Relaxed structures from a DFT study of these cases:
- the reaction O-H* + HfCl4 → O-HfCl3* + HCl at a full inhibitor layer of methanesulfonic acid (bound by MeSO3H + OH* → CH3SO3* + H2O; 3.4 per nm²), less one molecule per cell, on amorphous SiO2 with 4.1 OH per nm²
- HfCl4 adsorbed on a full inhibitor layer of methanesulfonic acid (bound by MeSO3H + OH* → CH3SO3* + H2O; 3.4 per nm²), less one molecule per cell, on amorphous SiO2 with 4.1 OH per nm²
- the reaction [CH3O3S]* + HfCl4 → Cl* + [CH3O3S]HfCl3 at a full inhibitor layer of methanesulfonic acid (bound by MeSO3H + OH* → CH3SO3* + H2O; 3.4 per nm²), less one molecule per cell, on amorphous SiO2 with 4.1 OH per nm²
- the reaction O-H* + HfCl4 → O-HfCl3* + HCl at a full inhibitor layer of methanesulfonic acid (bound by MeSO3H + OH* → CH3SO3* + H2O; 3.4 per nm²) on amorphous SiO2 with 4.1 OH per nm²
- HfCl4 adsorbed on a full inhibitor layer of methanesulfonic acid (bound by MeSO3H + OH* → CH3SO3* + H2O; 3.4 per nm²) on amorphous SiO2 with 4.1 OH per nm²
- the reaction [CH3O3S]* + HfCl4 → Cl* + [CH3O3S]HfCl3 at a full inhibitor layer of methanesulfonic acid (bound by MeSO3H + OH* → CH3SO3* + H2O; 3.4 per nm²) on amorphous SiO2 with 4.1 OH per nm²

They can include metastable forms and reference structures, such as a clean host or a free molecule. Learned potentials proposed many of the starting structures, and made any amorphous part.

A slab (C5Cl4H22HfO70S5Si29), relaxed in r2SCAN+rVV10 with the first 34 atoms held:
136
Lattice="12.0481 0 0 -0.1842 12.0409 0 0 0 27.5" pbc="T T F"
H 6.495 8.504 6
H 1.397 2.37 6.221
H 5.891 4.253 6.189
H 11.44 11.547 6.235
O 0.269 11.591 6.618
O 0.771 2.226 6.933
O 8.161 3.645 7.092
H 10.633 4.226 7.212
Si 6.606 3.958 7.436
Si 6.571 8.685 7.449
Si 0.771 0.764 7.654
O 7.192 10.182 7.743
H 2.94 4.14 7.884
Si 9.444 3.98 8.027
O 5.941 2.668 8.148
O 7.549 7.546 8.092
O 5.076 8.57 8.086
O 2.237 0.405 8.21
O 6.488 5.182 8.481
O 9.145 0.083 8.704
O 11.695 0.874 8.784
O 9.067 5.368 8.81
O 3.884 10.753 8.875
O 9.703 2.679 8.951
Si 7.654 6.183 8.968
Si 7.948 10.878 9
Si 3.326 0.06 9.347
Si 10.2 1.178 9.301
Si 4.285 9.267 9.312
O 8.806 9.659 9.647
O 2.968 8.441 9.835
O 6.863 11.426 10.101
O 5.329 9.28 10.562
O 2.308 11.819 10.685
Si 2.997 4.292 9.335
O 2.974 5.886 9.493
O 4.471 1.166 9.659
Si 5.353 2.521 9.656
O 4.376 3.753 9.988
O 1.799 3.565 10.151
O 7.313 6.449 10.514
Si 2.84 7.03 10.595
O 6.543 2.644 10.762
O 10.334 1.1 10.906
Si 9.217 9.484 11.216
O 1.41 6.803 11.338
O 10.693 10.012 11.52
O 11.746 3.27 11.584
O 4.139 7.036 11.586
Si 1.319 3.292 11.681
O 9.041 7.96 11.714
Si 7.109 11.474 11.712
O 9.044 3.163 11.793
Si 10.465 2.355 11.937
Si 7.691 7.098 11.931
Si 4.98 8.406 11.925
Si 7.593 2.451 11.973
Si 2.012 0.272 12.148
O 7.902 0.872 12.075
O 8.194 10.365 12.092
O 1.981 1.908 12.226
O 0.324 11.8 12.338
O 6.438 7.973 12.469
O 1.758 4.562 12.63
Si 1.207 6.09 12.793
Si 11.431 10.606 12.834
O 5.883 11.252 12.751
O 4.002 9.235 12.896
O 7.973 5.926 13.002
O 2.785 11.572 13.218
H 5.539 5.436 13.344
O 10.753 1.8 13.418
O 6.999 2.838 13.443
O 0.24 9.345 13.378
O 11.764 6.023 13.45
O 1.949 7.163 13.775
O 10.361 11.252 13.903
Si 3.355 10.261 13.977
H 3.991 5.654 14.224
C 5.023 5.317 14.293
Si 1.15 8.464 14.393
Si 5.895 11.339 14.387
Si 10.233 0.707 14.477
Si 8.532 5.677 14.485
O 9.061 4.169 14.608
H 5.056 4.29 14.649
O 6.151 0.83 14.849
O 8.707 1.139 14.781
Si 7.315 1.932 14.762
Si 11.287 6.49 14.946
O 9.7 6.718 14.876
O 2.292 9.466 14.913
O 7.158 10.46 14.935
O 4.532 10.739 14.965
O 5.668 7.726 15.089
O 1.126 0.097 15.251
O 0.068 7.804 15.42
H 9.48 3.88 15.456
O 7.261 5.898 15.543
S 5.779 6.361 15.477
O 10.975 0.904 15.928
O 11.652 5.276 16.011
O 7.127 2.878 16.118
O 8.432 8.811 16.149
Cl 2.743 4.277 16.343
S 0.337 0.374 16.42
S 7.791 10.068 16.354
H 11.258 10.26 16.472
O 5.267 6.045 16.796
O 8.574 11.185 16.795
O 10.196 3.555 16.887
H 5.716 9.154 16.962
C 11.761 10.899 17.197
S 10.857 4.782 17.29
O 0.805 1.302 17.395
C 6.392 9.88 17.405
S 6.526 2.534 17.536
H 0.641 10.444 17.543
H 5.922 10.85 17.545
O 5.336 3.356 17.641
O 6.355 1.134 17.703
O 10.033 5.848 17.771
H 0.679 3.587 17.987
H 11.096 11.116 18.028
Hf 3.995 5.022 18.291
H 6.79 9.508 18.349
H 7.926 4.2 18.399
C 0.074 4.385 18.411
H 8.634 2.544 18.493
Cl 2.695 6.983 18.534
C 7.741 3.151 18.623
H 0.657 5.283 18.604
H 11.617 4.049 19.317
H 7.314 3.05 19.62
Cl 2.955 3.592 19.83
Cl 5.77 5.681 19.756

A slab (C5Cl4H22HfO70S5Si29), relaxed in r2SCAN+rVV10 with the first 34 atoms held:
136
Lattice="12.0481 0 0 -0.1842 12.0409 0 0 0 27.5" pbc="T T F"
H 6.495 8.504 6
H 1.397 2.37 6.221
H 5.891 4.253 6.189
H 11.44 11.547 6.235
O 0.269 11.591 6.618
O 0.771 2.226 6.933
O 8.161 3.645 7.092
H 10.633 4.226 7.212
Si 6.606 3.958 7.436
Si 6.571 8.685 7.449
Si 0.771 0.764 7.654
O 7.192 10.182 7.743
H 2.94 4.14 7.884
Si 9.444 3.98 8.027
O 5.941 2.668 8.148
O 7.549 7.546 8.092
O 5.076 8.57 8.086
O 2.237 0.405 8.21
O 6.488 5.182 8.481
O 9.145 0.083 8.704
O 11.695 0.874 8.784
O 9.067 5.368 8.81
O 3.884 10.753 8.875
O 9.703 2.679 8.951
Si 7.654 6.183 8.968
Si 7.948 10.878 9
Si 3.326 0.06 9.347
Si 10.2 1.178 9.301
Si 4.285 9.267 9.312
O 8.806 9.659 9.647
O 2.968 8.441 9.835
O 6.863 11.426 10.101
O 5.329 9.28 10.562
O 2.308 11.819 10.685
Si 3.007 4.303 9.333
O 3.047 5.897 9.474
O 4.48 1.155 9.659
Si 5.358 2.511 9.662
O 4.366 3.73 9.995
O 1.779 3.634 10.157
O 7.324 6.447 10.516
Si 2.878 7.027 10.584
O 6.529 2.632 10.795
O 10.342 1.103 10.906
Si 9.21 9.469 11.208
O 1.433 6.793 11.287
O 10.681 10.041 11.444
O 11.726 3.276 11.594
O 4.153 7.044 11.602
Si 1.297 3.326 11.677
O 9.06 7.947 11.724
Si 7.116 11.465 11.722
O 9.037 3.158 11.803
Si 10.456 2.349 11.944
Si 7.704 7.081 11.941
Si 5 8.408 11.935
O 7.941 0.856 12.046
Si 7.597 2.427 11.993
Si 2.004 0.308 12.125
O 8.187 10.341 12.1
O 1.976 1.942 12.199
O 0.315 11.836 12.298
O 6.476 8.003 12.452
O 1.703 4.582 12.658
Si 1.175 6.125 12.742
Si 11.453 10.601 12.745
O 5.933 11.29 12.83
O 4.035 9.266 12.902
O 7.984 5.89 12.996
O 0.281 9.33 13.208
O 2.799 11.626 13.178
O 11.688 6.145 13.294
O 10.742 1.777 13.427
O 7.046 2.762 13.494
O 1.913 7.165 13.76
Si 3.332 10.303 13.937
O 10.405 11.194 13.866
H 5.021 4.551 14.103
Si 1.126 8.495 14.317
Si 10.259 0.637 14.448
Si 8.548 5.569 14.463
Si 5.852 11.351 14.464
O 9.21 4.102 14.564
O 8.716 0.964 14.786
Si 7.383 1.884 14.833
Si 11.27 6.545 14.826
O 5.55 7.252 14.785
O 2.213 9.552 14.828
O 9.672 6.643 14.912
O 6.193 0.81 15.003
O 4.45 10.805 14.973
O 1.144 0.286 15.106
C 4.773 4.802 15.134
O 7.025 10.376 15.111
H 3.76 5.203 15.203
O -0.038 7.911 15.301
H 9.667 3.891 15.407
O 7.249 5.596 15.496
S 5.795 6.134 15.627
H 4.906 3.965 15.817
O 11.872 5.309 15.753
O 10.955 0.759 15.945
O 8.002 8.387 16.045
O 7.354 2.87 16.14
S 0.424 0.466 16.335
S 7.171 9.482 16.401
H 11.667 10.239 16.525
O 5.835 9.2 16.913
O 10.551 3.702 16.973
O 5.65 6.309 17.066
Cl 2.908 7.599 17.071
H 8.9 10.89 17.052
S 11.344 4.892 17.197
C 0.103 10.966 17.176
O 0.827 1.476 17.254
H 1.118 10.645 17.41
H 1.295 3.707 17.459
C 7.98 10.546 17.52
S 6.783 2.616 17.628
O 5.371 2.829 17.576
O 10.708 6.02 17.803
H 7.325 11.381 17.759
C 0.8 4.508 18.001
H 1.395 5.421 18.044
O 7.297 1.359 18.081
H 7.265 4.877 18.075
H 11.582 11.121 18.09
H 8.651 3.778 18.411
H 8.18 9.938 18.403
C 7.576 3.92 18.487
Hf 4.863 7.825 18.512
H 0.535 4.172 19.002
Cl 7.101 7.715 19.383
H 7.236 3.835 19.519
Cl 4.154 9.794 19.553
Cl 4.085 6.159 19.962

A slab (C5Cl4H22HfO70S5Si29), relaxed in r2SCAN+rVV10 with the first 34 atoms held:
136
Lattice="12.0481 0 0 -0.1842 12.0409 0 0 0 27.5" pbc="T T F"
H 6.495 8.504 6
H 1.397 2.37 6.221
H 5.891 4.253 6.189
H 11.44 11.547 6.235
O 0.269 11.591 6.618
O 0.771 2.226 6.933
O 8.161 3.645 7.092
H 10.633 4.226 7.212
Si 6.606 3.958 7.436
Si 6.571 8.685 7.449
Si 0.771 0.764 7.654
O 7.192 10.182 7.743
H 2.94 4.14 7.884
Si 9.444 3.98 8.027
O 5.941 2.668 8.148
O 7.549 7.546 8.092
O 5.076 8.57 8.086
O 2.237 0.405 8.21
O 6.488 5.182 8.481
O 9.145 0.083 8.704
O 11.695 0.874 8.784
O 9.067 5.368 8.81
O 3.884 10.753 8.875
O 9.703 2.679 8.951
Si 7.654 6.183 8.968
Si 7.948 10.878 9
Si 3.326 0.06 9.347
Si 10.2 1.178 9.301
Si 4.285 9.267 9.312
O 8.806 9.659 9.647
O 2.968 8.441 9.835
O 6.863 11.426 10.101
O 5.329 9.28 10.562
O 2.308 11.819 10.685
Si 2.996 4.292 9.336
O 2.976 5.886 9.492
O 4.472 1.165 9.659
Si 5.353 2.52 9.656
O 4.375 3.752 9.989
O 1.796 3.568 10.152
O 7.311 6.452 10.513
Si 2.842 7.03 10.595
O 6.543 2.643 10.763
O 10.335 1.101 10.906
Si 9.216 9.484 11.216
O 1.411 6.802 11.338
O 10.692 10.011 11.518
O 11.744 3.271 11.59
O 4.141 7.035 11.586
Si 1.318 3.293 11.682
O 9.039 7.961 11.715
Si 7.108 11.475 11.711
O 9.043 3.163 11.794
Si 10.464 2.353 11.94
Si 7.69 7.098 11.931
Si 4.98 8.406 11.925
Si 7.593 2.45 11.974
Si 2.01 0.272 12.147
O 7.904 0.872 12.075
O 8.192 10.364 12.092
O 1.979 1.907 12.224
O 0.322 11.801 12.338
O 6.437 7.973 12.473
O 1.759 4.562 12.631
Si 1.21 6.09 12.792
Si 11.431 10.605 12.832
O 5.881 11.257 12.751
O 4.002 9.237 12.894
O 7.971 5.923 12.998
O 2.783 11.573 13.219
H 5.527 5.446 13.344
O 10.749 1.795 13.42
O 6.999 2.835 13.445
O 11.766 6.024 13.447
O 0.245 9.345 13.371
O 1.951 7.162 13.776
O 10.36 11.247 13.902
Si 3.355 10.262 13.977
H 3.988 5.634 14.247
C 5.026 5.31 14.299
Si 1.152 8.465 14.39
Si 5.893 11.341 14.387
Si 10.23 0.7 14.479
Si 8.535 5.676 14.48
O 9.066 4.169 14.602
H 5.079 4.281 14.645
O 8.705 1.135 14.787
Si 7.314 1.931 14.765
O 6.149 0.83 14.856
Si 11.288 6.495 14.941
O 9.701 6.72 14.867
O 2.293 9.466 14.913
O 7.156 10.459 14.931
O 4.531 10.739 14.965
O 5.659 7.719 15.103
O 1.121 0.08 15.26
H 9.489 3.877 15.446
O 0.066 7.809 15.415
O 7.267 5.898 15.54
S 5.783 6.353 15.484
O 10.97 0.893 15.931
O 11.655 5.285 16.01
O 7.124 2.884 16.117
O 8.399 8.784 16.143
S 7.783 10.053 16.349
S 0.335 0.375 16.428
Cl 2.755 4.261 16.357
H 11.277 10.249 16.524
O 5.284 6.024 16.804
O 8.589 11.155 16.786
O 10.221 3.542 16.874
H 5.695 9.175 16.963
C 11.766 10.914 17.235
S 10.853 4.782 17.281
O 0.804 1.321 17.384
C 6.383 9.893 17.402
S 6.546 2.537 17.544
H 5.927 10.871 17.539
H 0.647 10.481 17.602
O 6.396 1.134 17.714
O 5.346 3.342 17.665
O 10.001 5.834 17.746
H 0.68 3.615 18.009
H 11.09 11.147 18.055
Hf 4.007 5.017 18.301
H 6.775 9.519 18.348
H 7.935 4.224 18.387
C 0.066 4.415 18.417
H 8.667 2.577 18.467
Cl 2.73 6.996 18.523
C 7.768 3.172 18.613
H 0.642 5.32 18.599
H 11.607 4.091 19.326
H 7.36 3.062 19.617
Cl 2.941 3.611 19.845
Cl 5.782 5.665 19.772

A slab (C5H22O70S5Si29), relaxed in r2SCAN+rVV10 with the first 34 atoms held:
131
Lattice="12.0481 0 0 -0.1842 12.0409 0 0 0 27.5" pbc="T T F"
H 6.495 8.504 6
H 1.397 2.37 6.221
H 5.891 4.253 6.189
H 11.44 11.547 6.235
O 0.269 11.591 6.618
O 0.771 2.226 6.933
O 8.161 3.645 7.092
H 10.633 4.226 7.212
Si 6.606 3.958 7.436
Si 6.571 8.685 7.449
Si 0.771 0.764 7.654
O 7.192 10.182 7.743
H 2.94 4.14 7.884
Si 9.444 3.98 8.027
O 5.941 2.668 8.148
O 7.549 7.546 8.092
O 5.076 8.57 8.086
O 2.237 0.405 8.21
O 6.488 5.182 8.481
O 9.145 0.083 8.704
O 11.695 0.874 8.784
O 9.067 5.368 8.81
O 3.884 10.753 8.875
O 9.703 2.679 8.951
Si 7.654 6.183 8.968
Si 7.948 10.878 9
Si 3.326 0.06 9.347
Si 10.2 1.178 9.301
Si 4.285 9.267 9.312
O 8.806 9.659 9.647
O 2.968 8.441 9.835
O 6.863 11.426 10.101
O 5.329 9.28 10.562
O 2.308 11.819 10.685
Si 3.009 4.296 9.331
O 3.019 5.891 9.469
O 4.473 1.162 9.658
Si 5.356 2.515 9.655
O 4.375 3.742 9.992
O 1.796 3.601 10.155
O 7.328 6.436 10.525
Si 2.859 7.025 10.576
O 6.547 2.636 10.757
O 10.327 1.1 10.906
Si 9.195 9.476 11.221
O 1.41 6.796 11.277
O 10.669 10.02 11.514
O 11.73 3.272 11.558
O 4.135 7.033 11.592
Si 1.299 3.305 11.672
O 9.027 7.956 11.735
Si 7.103 11.483 11.71
O 9.038 3.171 11.797
Si 10.454 2.359 11.931
Si 4.981 8.402 11.926
Si 7.589 2.452 11.976
Si 7.682 7.078 11.957
Si 1.997 0.283 12.137
O 7.913 0.874 12.07
O 8.17 10.358 12.095
O 1.97 1.922 12.216
O 0.3 11.831 12.312
O 6.431 7.968 12.477
O 1.693 4.576 12.643
Si 1.161 6.116 12.728
O 5.865 11.29 12.742
Si 11.415 10.633 12.811
O 3.999 9.249 12.882
O 7.955 5.925 13.054
O 2.753 11.577 13.219
O 11.682 6.135 13.307
O 0.251 9.384 13.341
O 10.757 1.815 13.415
O 6.988 2.843 13.437
O 1.91 7.161 13.737
H 5.28 5.24 13.776
O 10.349 11.269 13.89
Si 3.348 10.267 13.964
Si 1.136 8.481 14.349
Si 5.882 11.364 14.377
Si 10.213 0.722 14.465
Si 8.48 5.683 14.557
O 9.056 4.181 14.696
O 8.698 1.161 14.768
Si 7.304 1.965 14.779
C 4.865 5.263 14.783
H 3.841 5.635 14.753
Si 11.267 6.521 14.841
O 6.153 0.84 14.878
O 9.683 6.706 14.934
O 2.294 9.449 14.897
O 7.143 10.459 14.902
O 4.516 10.761 14.952
O 5.647 7.718 15.143
H 4.909 4.291 15.269
O 0.905 12.033 15.254
O 0.036 7.828 15.362
H 9.467 3.97 15.559
O 7.255 5.904 15.632
O 11.788 5.225 15.746
S 5.763 6.427 15.752
O 10.981 0.916 15.915
O 7.124 2.914 16.106
O 8.346 8.798 16.177
S 7.767 10.093 16.325
S 0.281 0.257 16.412
H 11.094 10.188 16.358
O 8.609 11.184 16.717
H 5.665 9.3 16.985
O 10.329 3.889 17.148
O 5.424 6.283 17.133
C 11.607 10.779 17.113
O 4.959 2.974 17.248
H 1.056 3.323 17.229
S 11.36 4.895 17.241
O 0.788 1.101 17.444
C 6.366 10.027 17.386
S 6.322 2.598 17.462
H 0.459 10.272 17.46
H 5.942 11.026 17.467
C 0.797 4.185 17.838
H 1.568 4.952 17.822
O 6.633 1.266 17.883
O 11.065 6.113 17.926
H 10.933 10.999 17.936
H 6.913 4.759 18.136
H 6.75 9.704 18.352
H 8.189 3.539 18.51
C 7.123 3.758 18.507
H 0.595 3.86 18.857
H 6.691 3.618 19.497

A slab (C5H22O70S5Si29), relaxed in r2SCAN+rVV10 with the first 34 atoms held:
131
Lattice="12.0481 0 0 -0.1842 12.0409 0 0 0 27.5" pbc="T T F"
H 6.495 8.504 6
H 1.397 2.37 6.221
H 5.891 4.253 6.189
H 11.44 11.547 6.235
O 0.269 11.591 6.618
O 0.771 2.226 6.933
O 8.161 3.645 7.092
H 10.633 4.226 7.212
Si 6.606 3.958 7.436
Si 6.571 8.685 7.449
Si 0.771 0.764 7.654
O 7.192 10.182 7.743
H 2.94 4.14 7.884
Si 9.444 3.98 8.027
O 5.941 2.668 8.148
O 7.549 7.546 8.092
O 5.076 8.57 8.086
O 2.237 0.405 8.21
O 6.488 5.182 8.481
O 9.145 0.083 8.704
O 11.695 0.874 8.784
O 9.067 5.368 8.81
O 3.884 10.753 8.875
O 9.703 2.679 8.951
Si 7.654 6.183 8.968
Si 7.948 10.878 9
Si 3.326 0.06 9.347
Si 10.2 1.178 9.301
Si 4.285 9.267 9.312
O 8.806 9.659 9.647
O 2.968 8.441 9.835
O 6.863 11.426 10.101
O 5.329 9.28 10.562
O 2.308 11.819 10.685
Si 3.01 4.296 9.331
O 3.023 5.891 9.467
O 4.473 1.161 9.658
Si 5.357 2.514 9.656
O 4.376 3.741 9.993
O 1.797 3.602 10.156
O 7.327 6.435 10.525
Si 2.86 7.024 10.575
O 6.548 2.634 10.757
O 10.327 1.099 10.907
Si 9.194 9.475 11.221
O 1.41 6.794 11.273
O 10.668 10.019 11.513
O 11.729 3.27 11.557
O 4.136 7.033 11.591
Si 1.299 3.304 11.672
O 9.027 7.955 11.736
Si 7.103 11.482 11.71
O 9.038 3.169 11.801
Si 10.454 2.357 11.933
Si 4.98 8.402 11.926
Si 7.589 2.45 11.978
Si 7.681 7.077 11.957
Si 1.997 0.283 12.137
O 7.913 0.873 12.072
O 8.169 10.356 12.095
O 1.97 1.921 12.217
O 0.299 11.831 12.31
O 6.431 7.968 12.476
O 1.69 4.575 12.645
Si 1.158 6.116 12.724
O 5.865 11.288 12.742
Si 11.414 10.634 12.809
O 3.998 9.248 12.882
O 7.952 5.925 13.055
O 2.752 11.575 13.218
O 11.678 6.139 13.298
O 0.25 9.386 13.341
O 10.759 1.814 13.417
O 6.986 2.841 13.438
O 1.908 7.16 13.734
H 5.282 5.244 13.77
O 10.347 11.268 13.889
Si 3.347 10.266 13.964
Si 1.134 8.479 14.347
Si 5.881 11.362 14.378
Si 10.213 0.721 14.466
Si 8.477 5.682 14.557
O 9.053 4.18 14.698
H 3.841 5.634 14.746
O 8.698 1.164 14.768
Si 7.303 1.964 14.779
C 4.866 5.264 14.776
Si 11.265 6.519 14.835
O 6.154 0.837 14.879
O 9.682 6.704 14.934
O 2.293 9.447 14.897
O 7.139 10.455 14.904
O 4.514 10.761 14.953
O 5.648 7.719 15.14
O 0.903 12.034 15.248
H 4.911 4.291 15.261
O 0.035 7.824 15.36
H 9.468 3.97 15.56
O 7.253 5.903 15.634
O 11.789 5.22 15.73
S 5.761 6.428 15.748
O 10.979 0.907 15.919
O 7.12 2.911 16.107
O 8.35 8.802 16.183
S 7.764 10.094 16.328
H 11.093 10.163 16.304
S 0.275 0.233 16.409
O 8.599 11.191 16.719
H 5.668 9.288 16.994
H 1.063 3.289 17.148
O 10.336 3.886 17.141
O 5.417 6.282 17.128
C 11.598 10.74 17.076
O 4.948 2.977 17.236
S 11.384 4.876 17.228
C 6.364 10.023 17.389
H 0.448 10.229 17.42
O 0.78 1.054 17.462
S 6.308 2.595 17.458
H 5.931 11.02 17.466
C 0.822 4.137 17.784
H 1.602 4.896 17.775
O 6.611 1.262 17.88
O 11.12 6.089 17.935
H 10.916 10.942 17.897
H 6.898 4.754 18.144
H 6.752 9.71 18.358
H 8.173 3.532 18.516
C 7.107 3.751 18.511
H 0.634 3.785 18.797
H 6.672 3.606 19.499

A slab (C5H22O70S5Si29), relaxed in r2SCAN+rVV10 with the first 34 atoms held:
131
Lattice="12.0481 0 0 -0.1842 12.0409 0 0 0 27.5" pbc="T T F"
H 6.495 8.504 6
H 1.397 2.37 6.221
H 5.891 4.253 6.189
H 11.44 11.547 6.235
O 0.269 11.591 6.618
O 0.771 2.226 6.933
O 8.161 3.645 7.092
H 10.633 4.226 7.212
Si 6.606 3.958 7.436
Si 6.571 8.685 7.449
Si 0.771 0.764 7.654
O 7.192 10.182 7.743
H 2.94 4.14 7.884
Si 9.444 3.98 8.027
O 5.941 2.668 8.148
O 7.549 7.546 8.092
O 5.076 8.57 8.086
O 2.237 0.405 8.21
O 6.488 5.182 8.481
O 9.145 0.083 8.704
O 11.695 0.874 8.784
O 9.067 5.368 8.81
O 3.884 10.753 8.875
O 9.703 2.679 8.951
Si 7.654 6.183 8.968
Si 7.948 10.878 9
Si 3.326 0.06 9.347
Si 10.2 1.178 9.301
Si 4.285 9.267 9.312
O 8.806 9.659 9.647
O 2.968 8.441 9.835
O 6.863 11.426 10.101
O 5.329 9.28 10.562
O 2.308 11.819 10.685
Si 3.006 4.289 9.332
O 3.025 5.886 9.462
O 4.476 1.159 9.658
Si 5.357 2.513 9.656
O 4.375 3.739 9.995
O 1.795 3.585 10.151
O 7.314 6.447 10.518
Si 2.852 7.02 10.567
O 6.549 2.629 10.76
O 10.336 1.102 10.907
Si 9.195 9.48 11.222
O 1.397 6.778 11.253
O 10.665 10.026 11.528
O 11.746 3.268 11.594
O 4.128 7.035 11.586
Si 1.318 3.301 11.681
O 9.023 7.959 11.731
Si 7.101 11.485 11.71
O 9.045 3.17 11.785
Si 10.461 2.357 11.939
Si 7.678 7.083 11.947
Si 4.975 8.4 11.925
Si 7.599 2.452 11.974
Si 2 0.279 12.141
O 7.916 0.872 12.083
O 8.163 10.355 12.095
O 1.985 1.914 12.217
O 0.305 11.821 12.332
O 6.422 7.957 12.488
O 1.755 4.582 12.616
Si 1.199 6.112 12.723
O 5.857 11.293 12.734
Si 11.401 10.637 12.833
O 4.007 9.248 12.891
O 7.964 5.915 13.022
O 2.761 11.574 13.219
O 10.717 1.81 13.428
O 7.01 2.851 13.439
O 11.74 6.064 13.354
O 0.2 9.381 13.401
H 5.326 5.5 13.471
O 1.932 7.221 13.665
O 10.332 11.276 13.905
Si 3.349 10.264 13.969
Si 1.141 8.475 14.355
Si 5.877 11.368 14.368
Si 10.2 0.724 14.493
C 4.952 5.268 14.466
H 3.885 5.477 14.537
Si 8.488 5.7 14.527
H 5.158 4.234 14.729
O 9.066 4.189 14.67
O 8.688 1.171 14.829
Si 7.295 1.972 14.786
O 6.136 0.849 14.857
Si 11.279 6.489 14.862
O 9.698 6.717 14.887
O 2.287 9.461 14.904
O 7.144 10.472 14.885
O 4.517 10.765 14.958
O 5.556 7.683 15.227
O 1.102 0.03 15.254
O 0.667 3.177 15.308
H 9.768 4.066 15.318
O 0.087 7.764 15.388
O 7.249 5.926 15.572
S 5.715 6.324 15.649
O 1.926 5.241 15.814
O 10.972 0.897 15.947
O 11.518 5.217 15.911
O 7.027 2.957 16.075
S 0.821 4.366 16.081
O 8.335 8.744 16.078
S 7.791 10.046 16.28
H 11.139 10.164 16.287
S 0.289 0.248 16.416
H 4.447 2.11 16.68
O 8.669 11.102 16.685
O 5.293 5.952 16.962
H 5.692 9.269 16.96
C 11.642 10.736 17.064
H 4.633 3.816 17.269
C 6.413 9.972 17.369
H 0.506 10.236 17.391
O 0.785 1.051 17.489
C 4.835 2.763 17.461
H 6.012 10.977 17.49
S 6.582 2.545 17.563
O 6.873 1.154 17.749
C 0.725 4.035 17.802
H 10.964 10.913 17.895
H 1.578 3.404 18.041
H 11.856 3.49 18.007
H 0.768 4.986 18.328
H 6.813 9.612 18.317
H 4.44 2.464 18.432
O 7.154 3.518 18.428

A slab (C5Cl4H22HfO70S5Si29), relaxed in r2SCAN+rVV10 with the first 34 atoms held:
136
Lattice="12.0481 0 0 -0.1842 12.0409 0 0 0 27.5" pbc="T T F"
H 6.495 8.504 6
H 1.397 2.37 6.221
H 5.891 4.253 6.189
H 11.44 11.547 6.235
O 0.269 11.591 6.618
O 0.771 2.226 6.933
O 8.161 3.645 7.092
H 10.633 4.226 7.212
Si 6.606 3.958 7.436
Si 6.571 8.685 7.449
Si 0.771 0.764 7.654
O 7.192 10.182 7.743
H 2.94 4.14 7.884
Si 9.444 3.98 8.027
O 5.941 2.668 8.148
O 7.549 7.546 8.092
O 5.076 8.57 8.086
O 2.237 0.405 8.21
O 6.488 5.182 8.481
O 9.145 0.083 8.704
O 11.695 0.874 8.784
O 9.067 5.368 8.81
O 3.884 10.753 8.875
O 9.703 2.679 8.951
Si 7.654 6.183 8.968
Si 7.948 10.878 9
Si 3.326 0.06 9.347
Si 10.2 1.178 9.301
Si 4.285 9.267 9.312
O 8.806 9.659 9.647
O 2.968 8.441 9.835
O 6.863 11.426 10.101
O 5.329 9.28 10.562
O 2.308 11.819 10.685
Si 3.016 4.301 9.325
O 3.049 5.896 9.447
O 4.476 1.159 9.658
Si 5.353 2.514 9.652
O 4.377 3.74 9.997
O 1.797 3.604 10.131
O 7.361 6.376 10.559
Si 2.833 7.02 10.556
O 6.553 2.631 10.746
O 10.318 1.092 10.908
O 1.367 6.768 11.199
Si 9.186 9.455 11.221
O 11.727 3.274 11.521
O 10.657 10.019 11.496
O 4.103 7.046 11.582
Si 1.296 3.328 11.651
O 8.999 7.943 11.747
Si 7.109 11.474 11.707
O 9.049 3.177 11.782
Si 10.466 2.362 11.914
Si 7.605 2.456 11.95
Si 4.957 8.409 11.916
Si 7.679 7.027 12.01
Si 1.989 0.302 12.131
O 7.9 0.874 12.089
O 8.168 10.348 12.096
O 1.96 1.94 12.197
O 0.293 11.84 12.313
O 6.394 7.927 12.477
O 1.668 4.611 12.597
Si 1.135 6.157 12.695
O 5.876 11.261 12.738
O 3.987 9.298 12.841
Si 11.386 10.648 12.796
H 5.042 5.905 13.207
O 7.963 5.971 13.227
O 2.757 11.623 13.221
O 11.661 6.198 13.283
O 10.751 1.851 13.413
O 7.033 2.878 13.42
O 0.176 9.406 13.378
O 1.91 7.279 13.584
O 10.296 11.303 13.843
Si 3.333 10.288 13.947
C 5.006 5.482 14.203
H 5.703 4.653 14.302
Si 1.138 8.508 14.323
H 3.987 5.164 14.431
Si 5.882 11.325 14.366
Si 10.214 0.744 14.452
Si 7.274 1.944 14.725
O 6.143 0.819 14.84
O 8.712 1.254 14.785
Si 8.216 6.319 14.835
Si 11.186 6.635 14.795
O 9.653 7.086 14.779
O 2.26 9.511 14.869
O 4.504 10.771 14.943
O 7.14 10.456 14.953
O 6.832 7.211 15.147
O 4.532 7.825 15.306
O 0.9 11.984 15.321
O 1.78 5.208 15.404
S 5.373 6.678 15.444
O 0.108 7.805 15.37
O 0.44 3.152 15.671
O 11.386 5.282 15.739
O 10.95 0.848 15.915
O 6.943 2.963 15.975
S 0.691 4.513 16.032
O 8.294 5.292 16.053
H 10.995 10.122 16.265
H 4.277 2.162 16.422
O 8.487 9.067 16.408
S 7.727 10.271 16.445
S 0.237 0.163 16.458
H 10.465 2.868 16.624
H 4.41 3.945 16.749
O 5.365 5.96 16.686
O 8.388 11.487 16.805
H 5.67 9.279 17.02
C 4.593 2.938 17.119
C 11.486 10.672 17.066
S 6.315 2.753 17.389
H 0.301 10.121 17.438
C 6.274 10.093 17.415
H 5.741 11.042 17.405
O 0.696 0.954 17.551
Cl 9.838 3.001 17.749
C 0.868 4.683 17.77
O 6.605 1.463 17.907
H 10.782 10.882 17.867
H 1.755 4.106 18.028
H 1.004 5.738 17.996
H 4.124 2.783 18.09
O 6.777 3.909 18.141
Hf 8.369 5.465 18.114
Cl 10.286 6.848 18.102
H -0.005 4.282 18.275
H 6.621 9.866 18.422
Cl 6.963 7.12 18.933
Cl 8.884 4.523 20.242
